Relaxed point defects in InAs (F-43m)

Each is one defect in a periodic cell, named by the atoms that it adds and removes. Nearby atoms may have rearranged, and its site needn't be the most stable one. Unless it was free, the lattice is the bulk crystal's, which may come from another functional.

One As vacancy (As26In27, charge -3), relaxed in r2SCAN+rVV10:
53
Lattice="9.1238 0 -9.1238 0 9.1238 -9.1238 9.1238 9.1238 0" pbc="T T T"
In 15.201 15.224 -18.19
In 9.686 9.395 -17.944
As 13.536 13.604 -16.846
As 16.836 16.8 -16.809
In 11.605 9.367 -15.504
In 9.739 12.019 -15.479
In 6.197 9.131 -15.227
In 15.032 12.121 -15.239
In 12.209 15.198 -15.205
In 18.178 15.196 -15.195
As 13.508 10.497 -13.814
As 7.755 10.732 -13.803
As 10.611 7.569 -13.691
As 16.651 13.596 -13.737
As 10.665 13.728 -13.652
As 13.747 16.751 -13.713
In 12.182 6.119 -12.18
In 9.088 9.098 -12.196
In 15.204 9.287 -12.172
In 12.204 12.138 -12.21
In 6.094 12.157 -12.161
In 15.203 15.16 -12.177
In 3.084 9.104 -12.142
In 18.194 12.138 -12.143
As 10.607 4.602 -10.701
As 13.727 7.622 -10.664
As 10.636 10.628 -10.66
As 7.529 7.627 -10.639
As 13.744 13.6 -10.622
As 7.6 13.695 -10.632
As 10.686 16.713 -10.631
As 16.891 10.502 -10.536
As 4.418 10.733 -10.534
In 6.238 3 -9.119
In 3.116 6.076 -9.141
In 9.072 6.077 -9.146
In 5.973 9.129 -9.109
In 12.179 9.116 -9.134
In 9.127 12.157 -9.118
In 11.554 2.898 -8.873
As 10.64 7.592 -7.614
As 7.566 10.64 -7.607
As 13.724 10.637 -7.613
As 10.648 13.692 -7.606
As 7.744 4.475 -7.514
As 4.469 7.666 -7.523
In 6.106 6.09 -6.129
In 9.114 9.121 -6.084
In 12.171 12.154 -6.095
As 4.578 4.559 -4.576
As 10.653 10.632 -4.557
As 7.573 7.626 -4.547
In 9.125 6.135 -3.02

One As vacancy (As26In27, charge +1), relaxed in r2SCAN+rVV10:
53
Lattice="9.1238 0 -9.1238 0 9.1238 -9.1238 9.1238 9.1238 0" pbc="T T T"
In 11.889 12.058 -17.951
As 13.632 13.669 -16.732
As 16.683 16.69 -16.704
In 9.416 12.063 -15.485
In 12.199 15.249 -15.179
As 7.715 10.712 -13.801
As 10.625 7.58 -13.662
As 13.716 10.737 -13.665
As 10.646 13.671 -13.748
As 16.73 13.723 -13.68
As 13.701 16.788 -13.672
In 6.087 6.133 -12.168
In 15.2 9.133 -12.178
In 9.109 9.177 -12.185
In 6.081 12.151 -12.174
In 12.139 12.226 -12.144
As 13.684 7.618 -10.652
As 7.596 7.659 -10.662
As 10.659 10.647 -10.654
As 16.694 10.728 -10.683
As 7.601 13.66 -10.652
As 10.665 16.691 -10.696
As 10.658 4.543 -10.581
As 13.695 13.726 -10.649
As 4.456 10.715 -10.535
In 9.103 6.121 -9.153
In 6.065 3.095 -9.092
In 12.153 9.125 -9.117
In 6.072 9.175 -9.148
In 9.122 12.14 -9.134
In 12.14 15.186 -9.108
As 7.669 4.543 -7.603
As 4.59 7.579 -7.637
As 10.649 7.597 -7.606
As 7.603 10.645 -7.597
As 13.685 10.648 -7.621
As 10.64 13.653 -7.611
In 6.094 0.059 -6.069
In 6.119 6.045 -6.064
In 9.137 9.124 -6.099
In 12.163 12.143 -6.088
In 6.116 12.224 -6.117
In 9.149 15.186 -6.105
In 3.272 8.95 -5.861
As 4.558 4.537 -4.573
As 7.599 7.617 -4.573
As 10.63 10.647 -4.566
In 0.041 3.097 -3.058
In 9.093 6.038 -3.096
In 3.06 0.062 -3.029
In 3.069 6.044 -3.007
In 8.848 8.887 -0.278
In 6.037 6.039 -0.036

One As vacancy (As26In27, charge -1), relaxed in r2SCAN+rVV10:
53
Lattice="9.1238 0 -9.1238 0 9.1238 -9.1238 9.1238 9.1238 0" pbc="T T T"
In 15.246 15.247 -18.235
In 9.532 9.394 -17.915
As 16.794 16.79 -16.774
As 13.708 13.657 -16.707
In 11.693 9.536 -15.602
In 9.079 6.104 -15.181
In 12.165 15.183 -15.214
In 15.154 12.069 -15.147
In 9.149 12.18 -15.123
As 10.651 7.69 -13.772
As 13.567 10.457 -13.804
As 7.589 10.598 -13.682
As 16.72 13.623 -13.692
As 13.705 16.684 -13.698
As 10.688 13.674 -13.644
In 12.156 6.153 -12.224
In 15.216 9.189 -12.163
In 12.239 12.075 -12.207
In 15.208 15.142 -12.167
In 12.145 18.186 -12.197
In 9.129 9.078 -12.147
In 18.193 12.083 -12.132
In 9.135 15.244 -12.134
As 10.626 4.543 -10.68
As 13.695 7.595 -10.652
As 4.566 10.59 -10.672
As 7.59 7.555 -10.636
As 10.638 10.639 -10.647
As 13.701 13.62 -10.639
As 7.607 13.688 -10.643
As 10.63 16.763 -10.612
As 16.845 10.485 -10.537
In 3.084 6.105 -9.164
In 15.268 12.086 -9.168
In 9.127 6.049 -9.113
In 6.083 9.087 -9.097
In 12.165 9.114 -9.135
In 9.144 12.18 -9.111
As 7.614 4.512 -7.589
As 10.646 7.583 -7.609
As 4.448 7.716 -7.569
As 7.609 10.64 -7.61
As 13.679 10.638 -7.609
As 10.644 13.731 -7.611
In 6.03 6.149 -6.104
In 9.121 9.11 -6.086
In 15.203 9.078 -6.125
In 12.141 12.173 -6.111
As 4.543 4.572 -4.587
As 7.599 7.593 -4.562
As 10.648 10.633 -4.575
In 6.077 3.087 -3.052
In 3.108 3.096 -0.065

One As vacancy (As26In27, charge -2, atomic moments summing to 0.5 μB), loosely relaxed in r2SCAN+rVV10:
53
Lattice="9.1238 0 -9.1238 0 9.1238 -9.1238 9.1238 9.1238 0" pbc="T T T"
In 9.605 9.221 -17.851
As 13.646 13.687 -16.745
As 16.773 16.739 -16.746
In 11.68 9.213 -15.622
In 9.545 12.176 -15.531
In 6.167 9.146 -15.209
In 15.08 12.091 -15.194
In 12.215 15.247 -15.173
In 18.17 15.157 -15.171
As 13.495 10.448 -13.862
As 7.755 10.76 -13.829
As 10.6 7.581 -13.712
As 16.675 13.571 -13.679
As 10.67 13.719 -13.68
As 13.742 16.782 -13.665
In 12.198 12.097 -12.254
In 12.167 6.119 -12.184
In 9.102 9.14 -12.217
In 15.207 9.248 -12.169
In 15.207 15.162 -12.173
In 3.064 9.136 -12.119
In 18.213 12.104 -12.094
As 10.619 4.589 -10.657
As 13.701 7.625 -10.663
As 7.549 7.653 -10.679
As 10.639 10.639 -10.661
As 13.732 13.569 -10.673
As 7.602 13.686 -10.645
As 10.68 16.707 -10.632
As 16.91 10.463 -10.487
As 4.413 10.755 -10.508
In 9.08 6.125 -9.164
In 12.236 15.156 -9.184
In 6.203 2.976 -9.148
In 15.212 6.11 -9.115
In 6.006 9.143 -9.131
In 12.17 9.128 -9.124
In 9.13 12.163 -9.117
In 11.767 3.053 -8.796
As 7.649 4.557 -7.594
As 4.515 7.609 -7.605
As 10.645 7.598 -7.607
As 7.578 10.641 -7.609
As 13.712 10.644 -7.607
As 10.644 13.7 -7.611
In 6.082 6.107 -6.093
In 9.121 9.126 -6.088
In 12.157 12.163 -6.101
As 4.561 4.558 -4.572
As 7.589 7.623 -4.55
As 10.65 10.639 -4.555
In 6.084 3.039 -3.043
In 9.128 6.116 -3.028

One As vacancy (As26In27, charge -4, atomic moments summing to 0.6 μB), relaxed in r2SCAN+rVV10:
53
Lattice="9.1238 0 -9.1238 0 9.1238 -9.1238 9.1238 9.1238 0" pbc="T T T"
In 15.193 15.239 -18.175
In 11.721 11.856 -17.925
In 9.61 9.51 -17.822
As 13.574 13.603 -16.838
As 16.799 16.805 -16.789
In 11.696 9.467 -15.617
In 9.565 11.848 -15.554
In 9.07 6.12 -15.182
In 6.136 9.095 -15.198
In 15.077 12.14 -15.224
In 12.159 15.128 -15.215
As 13.537 10.517 -13.822
As 10.665 7.648 -13.74
As 7.664 10.691 -13.747
As 10.56 13.642 -13.739
As 16.7 13.607 -13.714
As 13.684 16.691 -13.711
In 12.169 12.153 -12.261
In 12.133 6.133 -12.175
In 9.093 9.088 -12.206
In 15.21 9.305 -12.167
In 15.199 15.15 -12.179
In 9.181 15.261 -12.152
In 9.109 3.037 -12.091
In 3.072 9.09 -12.133
As 13.723 7.633 -10.673
As 10.629 10.639 -10.669
As 10.712 4.53 -10.616
As 7.59 7.565 -10.646
As 4.504 10.692 -10.593
As 13.694 13.609 -10.646
As 7.602 13.731 -10.639
As 10.624 16.793 -10.581
As 16.873 10.528 -10.522
In 3.095 6.122 -9.16
In 6.199 3.025 -9.131
In 9.122 6.017 -9.134
In 6.032 9.092 -9.144
In 12.178 9.127 -9.14
In 9.123 12.181 -9.127
As 10.642 7.593 -7.611
As 4.509 7.665 -7.551
As 7.58 10.641 -7.618
As 13.709 10.646 -7.602
As 10.645 13.72 -7.609
As 7.705 4.486 -7.521
In 3.046 3.059 -6.087
In 6.112 6.109 -6.141
In 9.114 9.126 -6.074
As 4.574 4.596 -4.57
As 7.579 7.633 -4.532
As 10.658 10.644 -4.549
In 6.092 3.054 -3.038

One In vacancy (As27In26, charge -3), loosely relaxed in r2SCAN+rVV10:
53
Lattice="9.1238 0 -9.1238 0 9.1238 -9.1238 9.1238 9.1238 0" pbc="T T T"
In 12.043 12.054 -18.192
In 15.266 15.285 -18.129
As 10.316 10.386 -17.064
As 16.875 16.939 -16.871
As 13.655 13.638 -16.768
In 12.024 9.24 -15.351
In 9.187 12.055 -15.333
In 18.131 15.277 -15.269
In 15.247 18.173 -15.251
In 15.171 12.158 -15.185
In 12.166 15.159 -15.204
As 10.632 7.611 -13.731
As 13.675 10.566 -13.697
As 7.585 10.659 -13.706
As 10.603 13.641 -13.713
As 16.753 13.638 -13.671
As 13.682 16.7 -13.69
In 12.168 6.141 -12.163
In 9.116 9.128 -12.195
In 12.186 12.159 -12.201
In 15.202 15.161 -12.172
In 18.185 12.069 -12.052
In 6.105 12.202 -12.149
In 9.247 15.288 -12.096
In 12.129 18.173 -12.12
In 15.334 9.255 -12.033
As 10.659 4.564 -10.663
As 7.597 7.593 -10.653
As 4.552 10.66 -10.664
As 13.726 7.62 -10.633
As 10.641 10.642 -10.649
As 13.702 13.638 -10.621
As 7.614 13.742 -10.634
As 10.512 16.94 -10.487
As 17.031 10.419 -10.333
In 15.315 12.069 -9.182
In 12.111 15.276 -9.235
In 9.122 6.058 -9.124
In 6.058 9.129 -9.132
In 12.187 9.132 -9.117
In 9.124 12.193 -9.123
As 7.586 4.563 -7.587
As 4.525 7.612 -7.613
As 10.644 7.596 -7.601
As 7.602 10.642 -7.603
As 13.696 10.659 -7.586
As 10.637 13.733 -7.611
In 3.029 3.076 -6.09
In 6.089 6.141 -6.076
In 9.131 9.131 -6.054
As 4.565 4.592 -4.559
As 7.616 7.619 -4.513
As 10.662 10.659 -4.544

One interstitial As atom (As28In27, charge +1), loosely relaxed in r2SCAN+rVV10:
55
Lattice="9.1238 0 -9.1238 0 9.1238 -9.1238 9.1238 9.1238 0" pbc="T T T"
In 9.205 9.186 -18.171
In 12.208 12.211 -18.204
In 15.337 15.323 -18.23
As 10.707 10.711 -16.666
As 13.756 13.735 -16.706
As 16.814 16.791 -16.657
In 12.195 9.162 -15.177
In 9.168 12.21 -15.166
As 13.028 13.001 -14.353
As 7.63 10.695 -13.656
As 16.852 13.649 -13.719
As 13.649 16.834 -13.725
As 10.697 7.633 -13.647
As 13.735 10.663 -13.648
As 10.67 13.73 -13.618
In 14.834 14.83 -12.527
In 8.969 8.976 -12.191
In 12.212 6.113 -12.135
In 15.33 9.174 -12.05
In 9.145 15.319 -12.043
In 12.042 12.052 -11.845
As 7.337 7.364 -10.901
As 10.697 4.61 -10.606
As 13.736 7.64 -10.619
As 10.472 10.472 -10.596
As 4.589 10.694 -10.619
As 16.815 10.715 -10.558
As 7.627 13.721 -10.624
As 10.716 16.786 -10.561
As 13.637 13.629 -10.525
In 8.973 6.088 -9.271
In 6.049 8.982 -9.269
In 12.194 9.148 -9.112
In 9.137 12.182 -9.113
In 6.126 3.062 -9.038
In 3.061 6.105 -9.031
As 10.476 7.67 -7.772
As 7.65 10.479 -7.774
As 7.637 4.604 -7.553
As 4.593 7.625 -7.552
As 13.691 10.651 -7.583
As 10.661 13.666 -7.581
In 12.046 6.405 -6.199
In 6.424 12.08 -6.208
In 6.13 0.07 -6.063
In 3.071 3.056 -6.052
In 0.097 6.116 -6.059
In 9.136 9.153 -6.057
In 6.111 6.111 -6.037
As 10.663 10.654 -4.556
As 4.581 4.585 -4.541
As 7.633 7.636 -4.519
In 3.06 0.068 -2.997
In 0.09 3.066 -2.993
In 6.101 3.08 -3.023

One interstitial As atom (As28In27, charge -1), loosely relaxed in r2SCAN+rVV10:
55
Lattice="9.1238 0 -9.1238 0 9.1238 -9.1238 9.1238 9.1238 0" pbc="T T T"
As 16.83 16.697 -16.831
As 10.748 10.717 -16.731
As 13.754 13.726 -16.701
In 15.246 18.03 -15.253
In 9.121 12.099 -15.228
In 12.163 15.16 -15.157
As 7.574 10.555 -13.773
As 16.713 13.729 -13.759
As 10.654 7.576 -13.74
As 13.699 10.632 -13.699
As 10.59 13.594 -13.725
As 13.665 16.712 -13.663
In 9.12 3.165 -12.225
In 9.134 9.119 -12.215
In 6.106 12.093 -12.231
In 12.176 12.168 -12.175
In 15.171 15.165 -12.168
As 11.651 16.132 -11.659
As 16.731 10.719 -10.751
As 10.671 4.607 -10.666
As 7.606 7.584 -10.69
As 13.739 7.576 -10.652
As 10.672 10.594 -10.673
As 7.599 13.581 -10.745
As 4.609 10.714 -10.597
As 13.737 13.595 -10.601
As 9.7 16.15 -9.692
In 9.199 0.292 -9.202
In 6.116 9.11 -9.15
In 9.164 12.162 -9.168
In 6.171 15.15 -9.172
In 12.229 3.16 -9.113
In 3.089 6.124 -9.141
In 9.133 6.113 -9.127
In 12.213 9.118 -9.132
In 15.233 12.101 -9.122
As 7.637 4.524 -7.636
As 4.609 7.596 -7.612
As 10.693 7.583 -7.601
As 7.643 10.632 -7.639
As 13.771 10.558 -7.58
As 10.75 13.589 -7.621
In 9.185 15.152 -6.179
In 6.113 6.025 -6.108
In 3.068 9.105 -6.104
In 9.157 9.109 -6.108
In 6.112 12.123 -6.105
In 12.223 12.093 -6.114
As 4.58 4.523 -4.588
As 7.612 7.597 -4.605
As 10.599 10.715 -4.602
In 3.087 6.103 -3.084
In 9.124 6.121 -3.069
In 6.104 9.105 -3.065
In 3.038 0.269 -3.028

One interstitial As atom (As28In27, charge +2, atomic moments summing to 0.5 μB), loosely relaxed in r2SCAN+rVV10:
55
Lattice="9.1238 0 -9.1238 0 9.1238 -9.1238 9.1238 9.1238 0" pbc="T T T"
As 13.705 13.649 -16.761
As 16.722 16.663 -16.762
As 10.675 10.628 -16.724
In 9.153 12.143 -15.203
As 16.763 13.606 -13.767
As 13.744 16.721 -13.76
As 10.656 7.567 -13.7
As 7.631 10.63 -13.682
As 13.698 10.612 -13.717
As 10.662 13.677 -13.694
In 6.304 6.052 -12.201
In 9.155 9.096 -12.192
In 12.16 12.08 -12.199
As 12.466 15.546 -11.901
As 10.654 4.522 -10.67
As 13.677 7.565 -10.683
As 10.642 10.613 -10.659
As 16.71 10.617 -10.71
As 13.709 13.636 -10.657
As 7.601 13.657 -10.652
As 7.66 7.598 -10.631
As 4.617 10.659 -10.62
As 10.609 16.731 -10.622
In 12.159 9.073 -9.177
In 9.107 12.12 -9.161
In 6.172 2.958 -9.062
In 9.153 6.032 -9.139
In 6.094 9.079 -9.142
In 9.023 0.098 -9.035
In 3.039 6.058 -8.941
As 13.647 10.615 -7.65
As 7.633 4.544 -7.599
As 4.604 7.6 -7.574
As 10.644 7.583 -7.639
As 7.6 10.608 -7.637
As 10.598 13.615 -7.601
In 6.203 0.1 -6.215
In 12.166 6.047 -6.175
In 6.095 6.036 -6.078
In 0.023 6.07 -6.089
In 3.042 9.094 -6.078
In 9.102 9.072 -6.135
In 6.071 12.115 -6.129
In 12.178 12.156 -6.098
As 4.564 4.525 -4.579
As 7.597 7.587 -4.59
As 10.594 10.642 -4.648
In 3.055 0.213 -3.072
In 6.1 3.038 -3.066
In 3.042 6.04 -3.066
In 9.065 6.056 -3.065
In 6.06 9.077 -3.074
In 9.143 12.151 -3.061
In 3.041 3.029 -0.013
In 6.06 6.053 -0.049

One interstitial In atom (As27In28, charge +3), relaxed in r2SCAN+rVV10:
55
Lattice="9.1238 0 -9.1238 0 9.1238 -9.1238 9.1238 9.1238 0" pbc="T T T"
In 15.222 15.219 -18.232
As 10.622 10.621 -16.734
As 13.679 13.664 -16.671
As 16.726 16.726 -16.731
In 12.133 9.118 -15.226
In 9.106 12.12 -15.229
In 18.235 15.221 -15.23
As 10.644 7.581 -13.694
As 7.566 10.652 -13.685
As 13.711 10.679 -13.717
As 10.646 13.693 -13.712
In 13.741 13.719 -13.718
As 16.68 13.673 -13.677
As 13.684 16.683 -13.681
In 9.136 9.143 -12.257
In 15.224 9.12 -12.139
In 12.134 18.236 -12.135
In 6.272 6.285 -11.956
In 12.033 12.058 -12.038
As 10.664 4.545 -10.666
As 4.551 10.659 -10.666
As 13.712 13.701 -10.659
As 13.692 7.583 -10.648
As 10.588 10.567 -10.594
As 16.729 10.622 -10.628
As 7.581 13.68 -10.644
As 10.633 16.713 -10.642
As 7.761 7.733 -10.493
In 9.127 5.948 -9.117
In 3.014 6.1 -9.112
In 5.985 9.131 -9.124
In 12.251 9.139 -9.139
In 3.007 12.124 -9.116
In 15.227 12.123 -9.112
In 9.147 12.234 -9.145
In 9.125 18.225 -9.128
As 10.514 7.715 -7.749
As 7.732 10.513 -7.732
As 7.575 4.545 -7.579
As 4.553 7.59 -7.59
As 13.676 10.656 -7.575
As 10.647 13.683 -7.586
In 6.284 11.972 -6.274
In 11.96 6.266 -6.248
In 3.051 3.069 -6.065
In 6.078 6.093 -6.073
In 15.224 9.117 -6.111
In 9.134 9.126 -5.991
As 4.562 4.581 -4.56
As 7.591 7.595 -4.555
As 10.665 10.66 -4.554
In 6.068 3.066 -3.048
In 3.047 6.091 -3.046
In 9.104 6.093 -3.015
In 9.119 12.123 -3.006

One interstitial In atom (As27In28, charge +2, atomic moments summing to 0.6 μB), relaxed in r2SCAN+rVV10:
55
Lattice="9.1238 0 -9.1238 0 9.1238 -9.1238 9.1238 9.1238 0" pbc="T T T"
As 10.631 10.627 -16.727
As 13.688 13.673 -16.717
As 16.726 16.724 -16.731
In 9.115 12.14 -15.216
As 10.645 7.589 -13.691
As 13.698 10.647 -13.699
As 7.576 10.651 -13.69
As 10.636 13.687 -13.692
In 13.735 13.707 -13.722
As 16.716 13.676 -13.688
As 13.681 16.709 -13.684
In 12.163 6.09 -12.163
In 9.131 9.142 -12.242
In 12.141 18.237 -12.142
In 6.249 6.253 -11.978
In 12.036 12.046 -12.034
As 10.655 4.547 -10.657
As 4.549 10.652 -10.662
As 7.586 13.682 -10.653
As 13.689 7.589 -10.649
As 10.575 10.565 -10.576
As 16.723 10.628 -10.634
As 13.692 13.692 -10.64
As 10.632 16.715 -10.638
As 7.731 7.715 -10.526
In 9.123 5.981 -9.118
In 3.023 6.096 -9.11
In 6.003 9.13 -9.127
In 12.239 9.139 -9.13
In 3.019 12.137 -9.117
In 15.215 12.141 -9.116
In 9.142 12.233 -9.138
In 6.097 15.217 -9.125
In 9.122 18.237 -9.124
As 10.534 7.707 -7.725
As 7.722 10.529 -7.721
As 7.584 4.548 -7.587
As 4.556 7.595 -7.596
As 13.685 10.654 -7.58
As 10.654 13.685 -7.587
In 6.259 11.983 -6.257
In 11.982 6.241 -6.241
In 3.052 3.059 -6.066
In 6.082 6.092 -6.08
In 3.024 9.117 -6.093
In 15.218 9.117 -6.099
In 9.123 15.218 -6.1
In 9.134 9.128 -6.004
As 4.562 4.58 -4.559
As 7.596 7.595 -4.557
As 10.662 10.656 -4.551
In 6.069 3.055 -3.048
In 9.107 6.09 -3.024
In 6.094 9.115 -3.026
In 9.117 12.136 -3.018

In in place of one As atom (As26In28, charge -2), loosely relaxed in r2SCAN+rVV10:
54
Lattice="9.1238 0 -9.1238 0 9.1238 -9.1238 9.1238 9.1238 0" pbc="T T T"
In 9.182 9.134 -18.182
As 13.715 13.714 -16.775
In 10.664 10.775 -16.709
As 16.72 16.722 -16.722
In 9.1 6.09 -15.179
In 15.159 12.161 -15.215
In 12.148 15.151 -15.226
In 15.203 18.224 -15.192
As 10.644 7.591 -13.674
As 13.665 10.602 -13.711
As 16.721 13.64 -13.685
As 10.596 13.706 -13.669
As 13.665 16.682 -13.701
As 7.546 10.632 -13.636
In 12.155 6.117 -12.17
In 9.113 9.108 -12.17
In 15.212 9.209 -12.161
In 12.154 12.157 -12.221
In 9.153 15.242 -12.151
In 15.202 15.177 -12.169
In 12.178 18.229 -12.162
In 9.129 3.042 -12.12
As 10.685 4.59 -10.67
As 13.706 7.623 -10.66
As 4.619 10.632 -10.7
As 10.637 10.644 -10.653
As 13.68 13.638 -10.658
As 7.615 7.561 -10.642
As 16.751 10.613 -10.619
As 7.61 13.715 -10.645
As 10.646 16.727 -10.647
In 3.066 6.089 -9.151
In 3.109 12.163 -9.191
In 6.122 3.043 -9.122
In 9.138 6.039 -9.112
In 15.225 6.12 -9.108
In 6.09 9.106 -9.14
In 12.175 9.127 -9.132
In 9.125 12.182 -9.124
As 7.569 4.596 -7.569
As 4.583 7.587 -7.613
As 10.644 7.601 -7.605
As 7.599 10.645 -7.61
As 13.693 10.646 -7.596
As 10.646 13.707 -7.602
In 3.047 3.058 -6.079
In 6.08 6.122 -6.086
In 3.002 9.101 -6.137
In 9.119 9.128 -6.072
In 9.048 3.04 -6.03
As 4.564 4.589 -4.561
As 10.653 10.648 -4.554
As 7.595 7.624 -4.538
In 6.088 3.073 -3.039

In in place of one As atom (As26In28, charge -1, atomic moments summing to 0.6 μB), loosely relaxed in r2SCAN+rVV10:
54
Lattice="9.1238 0 -9.1238 0 9.1238 -9.1238 9.1238 9.1238 0" pbc="T T T"
In 10.662 10.727 -16.713
As 13.731 13.727 -16.724
As 16.721 16.703 -16.728
In 15.175 12.137 -15.197
In 12.166 15.201 -15.207
In 18.226 15.196 -15.187
In 15.212 18.23 -15.214
As 10.641 7.567 -13.67
As 7.604 10.645 -13.695
As 13.678 10.59 -13.695
As 16.718 13.642 -13.683
As 13.69 16.717 -13.683
As 10.649 13.726 -13.642
In 9.129 9.113 -12.176
In 15.217 9.182 -12.157
In 12.174 12.137 -12.198
In 15.205 15.177 -12.168
In 12.163 18.232 -12.159
In 18.239 12.141 -12.138
As 10.633 4.613 -10.697
As 7.589 7.602 -10.658
As 13.703 7.61 -10.655
As 13.689 13.643 -10.656
As 10.651 16.699 -10.655
As 4.557 10.648 -10.644
As 10.64 10.639 -10.649
As 16.748 10.598 -10.626
As 7.604 13.684 -10.645
In 12.206 3.188 -9.18
In 9.119 6.092 -9.133
In 15.226 6.108 -9.126
In 0.044 9.097 -9.091
In 6.074 9.115 -9.117
In 12.172 9.12 -9.132
In 15.234 12.141 -9.137
In 9.13 12.171 -9.119
In 12.19 15.196 -9.144
As 7.554 4.611 -7.619
As 4.576 7.574 -7.604
As 10.645 7.601 -7.606
As 7.602 10.64 -7.606
As 13.688 10.64 -7.602
As 10.646 13.695 -7.603
In 3.04 3.046 -6.086
In 6.074 6.11 -6.071
In 3.017 9.082 -6.096
In 9.121 9.12 -6.076
In 9.071 3.187 -6.04
As 4.567 4.558 -4.562
As 10.65 10.64 -4.56
As 7.597 7.611 -4.547
In 3.056 6.108 -3.054
In 6.088 3.046 -3.04
In 9.125 6.107 -3.024

As in place of one In atom (As65In63, charge +2), relaxed in r2SCAN+rVV10:
128
Lattice="-12.1651 0 12.1651 0 12.1651 12.1651 -12.1651 12.1651 0" pbc="T T T"
As 0 0.001 0
In -6.084 6.084 0.004
In -3.043 3.045 0.056
In -9.121 9.12 0.064
In -3.044 0.063 3.041
In -0.064 3.047 3.045
In -12.102 9.12 3.044
In -9.121 12.104 3.047
In -6.093 3.051 3.051
In -9.11 6.067 3.054
In -3.055 6.094 3.052
In -6.071 9.109 3.055
As -4.563 4.561 4.562
As -7.601 7.599 4.564
As -10.643 10.644 4.59
As -13.683 13.684 4.589
In -6.083 -0.001 6.082
In -9.111 3.051 6.069
In -3.055 3.051 6.095
In -12.16 6.084 6.08
In -6.083 6.078 6.082
In -0.005 6.083 6.083
In -15.204 9.13 6.085
In -9.111 9.108 6.095
In -3.055 9.108 6.069
In -12.164 12.164 6.112
In -6.083 12.156 6.082
In -9.13 15.204 6.089
As -7.603 4.561 7.602
As -10.649 7.604 7.606
As -4.564 7.598 7.6
As -13.689 10.642 7.61
As -7.606 10.647 7.605
As -16.727 13.68 7.605
As -10.642 13.689 7.611
As -13.682 16.724 7.604
In -9.122 0.063 9.121
In -12.104 3.047 9.118
In -6.072 3.051 9.112
In -15.204 6.09 9.125
In -9.111 6.094 9.111
In -3.055 6.068 9.11
In -18.244 9.13 9.127
In -12.161 9.129 9.127
In -6.095 9.108 9.109
In -0.062 9.12 9.12
In -3.045 12.104 9.116
In -15.204 12.17 9.128
In -9.129 12.16 9.127
In -12.171 15.201 9.128
In -6.09 15.204 9.126
In -9.129 18.242 9.129
As -10.648 4.59 10.647
As -13.691 7.613 10.64
As -7.605 7.604 10.648
As -16.721 10.643 10.643
As -10.646 10.646 10.646
As -4.589 10.645 10.64
As -19.743 13.685 10.65
As -13.685 13.683 10.646
As -7.611 13.689 10.638
As -16.726 16.724 10.649
As -10.642 16.718 10.641
As -13.685 19.738 10.643
In -9.123 3.046 12.106
In -3.045 9.12 12.1
In -12.166 6.118 12.164
In -6.082 6.083 12.161
In -15.203 9.129 12.169
In -9.128 9.129 12.16
In -18.218 12.165 12.168
In -12.166 12.165 12.165
In -6.113 12.164 12.16
In -15.203 15.201 12.16
In -9.128 15.201 12.168
In -12.165 18.216 12.165
As -22.885 13.61 13.614
As -13.61 22.882 13.609
As -13.685 4.59 13.681
As -16.726 7.605 13.681
As -10.641 7.612 13.689
As -19.741 10.645 13.689
As -13.684 10.646 13.684
As -7.61 10.642 13.686
As -16.719 13.689 13.69
As -10.646 13.683 13.683
As -4.588 13.684 13.678
As -19.787 16.709 13.688
As -13.688 16.718 13.688
As -7.604 16.723 13.68
As -10.644 19.738 13.686
As -16.704 19.79 13.687
In -9.128 6.089 15.203
In -12.17 9.128 15.201
In -6.087 9.129 15.201
In -15.202 12.16 15.201
In -9.127 12.169 15.201
In -18.242 15.204 15.201
In -12.16 15.201 15.201
In -15.202 18.242 15.199
As -13.682 7.603 16.724
As -16.725 10.647 16.725
As -10.642 10.641 16.719
As -19.787 13.691 16.709
As -13.689 13.689 16.718
As -7.603 13.68 16.724
As -22.808 16.71 16.709
As -16.728 16.73 16.726
As -10.649 16.723 16.725
As -19.767 19.77 16.728
As -13.689 19.79 16.704
As -16.706 22.81 16.704
In -9.127 9.13 18.243
In -12.167 12.164 18.215
In -15.202 15.204 18.239
In -18.248 18.249 18.247
As -13.687 10.643 19.739
As -10.648 13.684 19.74
As -16.709 13.69 19.784
As -19.769 16.73 19.767
As -13.689 16.711 19.784
As -22.807 19.789 19.79
As -16.729 19.771 19.766
As -19.79 22.81 19.79
As -16.711 16.711 22.805
As -19.792 19.791 22.807
As -13.611 13.609 22.88
As -22.885 22.883 22.885
